Relaxed structures: P21 HfZrO4(102) [ferroelectric hafnia (210)] on P21/c Mg3P2O8(011)

1 cell of HfZrO4(102) on 1 of Mg3P2O8(011), with [010] along [100]; the film is strained by +1.5% and −3.8% in the plane and +1.1% along its normal. The learned potential PET-MAD placed the film on the substrate, for up to three pairs of terminations. DFT then relaxed up to 6 Å on each side of the interface, with the rest of the substrate held and the rest of the film rigid, and the same atoms of each slab alone.

The interface (16 Hf, 24 Mg, 128 O, 16 P and 16 Zr atoms), relaxed in r2SCAN+rVV10:
200
Lattice="5.07 0 0 -0.5206 11.0777 0 0 0 56" pbc="T T F"
O 1.07 3.239 7.046
Mg 4.545 2.599 7.976
O 1.568 5.566 8.002
P 1.59 4.057 8.231
O 3.035 3.645 8.623
O 4.354 0.876 8.784
Mg 0.912 6.877 9.152
O 0.615 3.669 9.395
O 4.203 6.221 9.838
O -0.215 8.538 9.84
O 2.358 8.016 9.872
P 4.372 0.793 10.297
Mg 4.024 4.168 10.399
P 3.751 7.594 10.364
Mg 1.254 9.693 10.565
O 0.721 0.405 10.786
O 2.827 10.844 10.847
O 3.885 2.12 10.969
O 2.429 4.826 11.523
Mg 2.187 1.356 11.735
O 3.72 7.566 11.906
O -0.015 4.789 12.199
O 1.087 9.29 12.507
P 1.406 4.385 12.584
O 1.443 2.858 12.772
Mg 3.578 5.827 12.952
Mg 4.47 8.615 13.374
O 2.077 0.481 13.571
P 1.579 10.037 13.77
O 1.911 5.089 13.872
O 2.994 9.629 14.167
O 4.352 6.915 14.397
Mg 1.313 1.979 14.562
O 0.553 9.618 14.831
O 4.706 1.15 15.349
O 0.159 3.511 15.446
O 2.789 2.85 15.51
P 4.203 2.486 15.948
Mg 1.754 4.662 15.939
P 4.375 6.837 15.93
Mg 4.029 10.2 15.939
O 3.349 5.812 16.433
O 0.719 6.473 16.369
O 3.872 8.174 16.529
O 2.434 10.783 17.047
Mg 2.195 7.344 17.317
O 4.227 2.408 17.481
O -0.007 10.772 17.711
O 1.598 4.234 18.006
P 1.408 10.364 18.108
O 1.431 8.842 18.307
Mg 4.109 0.708 18.504
Mg -0.08 3.515 18.896
O 2.077 6.459 19.092
P 2.1 4.937 19.292
O 1.911 11.067 19.393
O 3.515 4.529 19.689
O 4.872 1.815 19.919
Mg 1.313 7.957 20.083
O 1.074 4.517 20.353
O 4.706 7.127 20.871
O 2.789 8.828 21.031
O 0.16 9.489 20.967
P 4.895 1.736 21.452
Mg 4.549 5.1 21.461
P 4.203 8.464 21.47
Mg 1.754 10.639 21.461
O 1.24 1.373 21.89
O 3.869 0.712 21.954
O 4.393 3.073 22.051
O 2.955 5.683 22.568
Mg 2.716 2.244 22.838
O 4.227 8.386 23.002
O 0.514 5.672 23.232
O 1.598 10.211 23.528
P 1.929 5.264 23.63
O 1.952 3.742 23.829
Mg 4.109 6.686 24.026
Mg -0.107 9.478 24.443
O 2.6 1.377 24.624
P 2.049 10.925 24.819
O 2.439 6.008 24.893
O 3.451 10.465 25.216
O -0.155 7.739 25.515
Mg 1.98 2.866 25.759
O 0.951 10.528 25.817
O 0.235 2.209 26.572
O 0.785 4.545 26.611
O 3.398 3.888 26.759
Mg 2.348 5.716 26.847
Mg 4.928 0.131 26.903
P -0.133 7.738 27.062
P 4.84 3.547 27.193
O 3.081 0.732 27.463
O 3.907 6.712 27.604
O 1.292 7.386 27.553
O 4.427 9.082 27.611
O 0.794 0.572 28.647
Mg 2.832 8.252 28.574
P 2.33 0.456 28.739
O -0.152 3.58 28.742
O 2.082 10.035 29.182
O 2.848 1.436 29.798
Mg 4.853 0.937 30.296
O 3.102 7.879 30.516
Zr -0.126 4.118 30.762
Hf 2.014 9.423 31.244
O 1.238 0.117 31.536
O 3.437 5.181 31.54
O 0.791 5.834 31.461
O 3.269 10.942 31.503
O 4.386 2.388 31.626
O 1.566 3.381 31.561
O 0.288 8.762 31.977
Hf 4.309 7.018 32.051
Zr 2.527 1.661 32.156
Hf 1.999 4.913 33.135
O 2.88 9.024 33.056
Zr 4.524 10.476 33.096
O 2.89 3.145 33.609
O 3.179 6.582 33.674
O 3.573 0.705 33.934
O 1.051 1.085 33.904
O 0.623 6.756 33.875
O 0.228 4.323 34.093
Hf 4.662 2.478 34.441
Zr 1.933 8.141 34.675
O 0.219 9.422 34.685
O 2.704 4.915 35.403
Zr 4.524 5.941 35.407
Hf 2.238 0.589 35.681
O 2.632 9.853 35.753
O 3.477 2.267 36.075
O 0.927 2.365 36.158
O 3.21 7.461 36.229
O 0.689 7.552 36.385
O 0.468 0.008 36.662
Hf 4.42 9.179 36.691
Zr 2.148 3.836 36.991
O 0.216 4.904 37.007
O 2.936 0.57 37.748
Zr 4.766 1.635 37.786
O 2.771 5.498 38.12
Hf 1.942 7.34 38.069
O 3.163 9.019 38.375
O 0.611 9.085 38.511
O 3.415 3.104 38.583
O 0.893 3.195 38.738
Hf 4.625 4.822 39.045
O 0.153 6.728 39.016
Zr 1.832 10.556 39.344
O 0.421 0.546 39.36
O 2.62 7.29 40.101
Zr 4.45 8.355 40.14
Hf 2.147 2.982 40.422
O 2.976 1.141 40.473
O 3.368 4.662 40.728
O 0.816 4.728 40.864
O 3.099 9.824 40.936
O 0.578 9.915 41.091
Hf 4.829 0.464 41.398
O 0.357 2.371 41.369
Zr 2.037 6.199 41.698
O 0.105 7.267 41.714
O 2.825 2.932 42.454
Zr 4.655 3.998 42.493
O 2.66 7.861 42.826
Hf 1.831 9.702 42.775
O 3.573 0.304 43.081
O 1.02 0.37 43.217
O 3.304 5.466 43.289
O 0.782 5.557 43.445
Hf 4.524 7.193 43.757
O 0.079 9.084 43.777
Zr 2.155 1.902 44.038
O 0.269 2.967 44.098
O 2.592 9.581 44.816
Zr 4.283 10.747 44.785
Hf 2.088 5.393 45.111
O 2.864 3.543 45.155
O 3.319 7.005 45.436
O 3.393 1.092 45.546
O 0.757 7.028 45.636
O 0.862 1.236 45.742
Hf 4.512 2.736 46.201
O 0.519 4.556 46.377
O 0.304 9.899 46.438
Zr 2.036 8.499 46.501
O 2.913 5.24 47.163
Hf 2.015 0.841 47.423
Zr 4.654 6.4 47.372
O 2.836 10.333 47.5
O 3.113 2.486 47.802
O 0.586 2.411 47.9
O 3.351 7.866 47.938
Zr 1.632 4.059 48.133
O 0.766 8.005 48.11
Hf 4.565 9.569 48.228
O 0.342 5.321 48.907
O 0.548 11.035 48.956

The strained slab of P21 HfZrO4(102) [ferroelectric hafnia (210)] alone (16 Hf, 64 O and 16 Zr atoms), relaxed in r2SCAN+rVV10:
96
Lattice="5.07 0 0 -0.5206 11.0777 0 0 0 32" pbc="T T F"
O 3.167 2.442 6.811
O 3.096 7.873 6.806
Hf 2.022 9.357 7.466
Zr 4.291 3.806 7.631
O 3.202 10.944 7.628
O 2.983 5.292 7.782
O 0.686 11.042 7.75
O 0.455 5.509 7.885
Hf 4.193 6.988 8.243
O 0.305 8.635 8.235
Zr 2.418 1.433 8.365
O 0.72 2.812 8.606
Zr 4.49 10.408 9.23
O 2.816 9.043 9.273
O 3.236 3.257 9.372
Hf 1.836 5.018 9.487
O 3.166 6.603 9.957
O 3.613 0.752 10.073
O 1.103 0.883 10.239
O 0.65 6.703 10.161
Hf 4.817 2.411 10.616
O 0.232 4.337 10.617
Zr 1.903 8.155 10.929
O 0.13 9.331 10.908
O 2.689 4.837 11.599
Zr 4.503 5.938 11.687
Hf 2.276 0.583 11.944
O 2.624 9.853 11.986
O 3.489 2.264 12.237
O 0.933 2.359 12.408
O 3.216 7.455 12.479
O 0.695 7.546 12.635
O 0.474 0.002 12.912
Hf 4.426 9.173 12.941
Zr 2.154 3.83 13.241
O 0.222 4.898 13.257
O 2.942 0.564 13.998
Zr 4.772 1.629 14.036
Hf 1.948 7.333 14.319
O 2.777 5.492 14.37
O 3.169 9.013 14.625
O 3.421 3.098 14.833
O 0.617 9.079 14.761
O 0.9 3.189 14.988
Hf 4.631 4.816 15.295
O 0.159 6.722 15.266
O 0.427 0.54 15.611
Zr 1.839 10.55 15.595
O 2.626 7.284 16.351
Zr 4.456 8.349 16.39
O 2.982 1.134 16.723
Hf 2.153 2.976 16.672
O 3.374 4.655 16.978
O 0.822 4.722 17.114
O 3.105 9.818 17.186
O 0.584 9.909 17.341
Hf 4.835 0.458 17.648
O 0.363 2.364 17.619
Zr 2.043 6.192 17.948
O 0.111 7.26 17.964
O 2.831 2.926 18.704
Zr 4.661 3.992 18.743
Hf 1.837 9.696 19.025
O 2.666 7.854 19.076
O 3.579 0.298 19.331
O 1.027 0.364 19.467
O 3.31 5.46 19.539
O 0.789 5.551 19.695
Hf 4.53 7.187 20.007
O 0.085 9.078 20.027
Zr 2.161 1.896 20.288
O 0.275 2.961 20.348
Zr 4.29 10.741 21.035
O 2.599 9.575 21.066
O 2.87 3.537 21.405
Hf 2.094 5.386 21.361
O 3.325 6.999 21.686
O 3.399 1.086 21.796
O 0.763 7.022 21.886
O 0.868 1.23 21.992
Hf 4.519 2.73 22.451
O 0.525 4.549 22.627
O 0.31 9.893 22.688
Zr 2.042 8.493 22.751
O 2.92 5.234 23.413
Zr 4.66 6.394 23.622
Hf 2.021 0.835 23.673
O 2.843 10.327 23.75
O 3.119 2.48 24.052
O 0.592 2.405 24.151
O 3.357 7.86 24.188
Zr 1.638 4.052 24.384
O 0.772 7.999 24.36
Hf 4.571 9.563 24.478
O 0.348 5.315 25.157
O 0.554 11.029 25.206
